Relaxed crystal structures

Ba2YAlO5 (P21/m), relaxed in r2SCAN:
{"group": "P2_1/m", "cell": {"a": 7.636, "b": 6.045, "c": 7.248, "beta": 120.24}, "sites": [["Ba", "2e", 0.3623, 0.75, 0.2027], ["Ba", "2e", 0.8836, 0.75, 0.2546], ["Y", "2e", 0.1407, 0.25, 0.2493], ["Al", "2e", 0.3386, 0.75, 0.6691], ["O", "2a", 0, 0, 0], ["O", "4f", 0.272, 0.5122, 0.5038], ["O", "2e", 0.6017, 0.75, 0.8471], ["O", "2e", 0.174, 0.75, 0.7737]]}

KBa2O(PO4) (I4/mcm), relaxed in r2SCAN:
{"group": "I4/mcm", "cell": {"a": 7.433, "c": 10.918}, "sites": [["K", "4a", 0, 0, 0.25], ["Ba", "8h", 0.1934, 0.6934, 0], ["P", "4b", 0, 0.5, 0.25], ["O", "4c", 0, 0, 0], ["O", "16l", 0.1177, 0.6177, 0.6652]]}
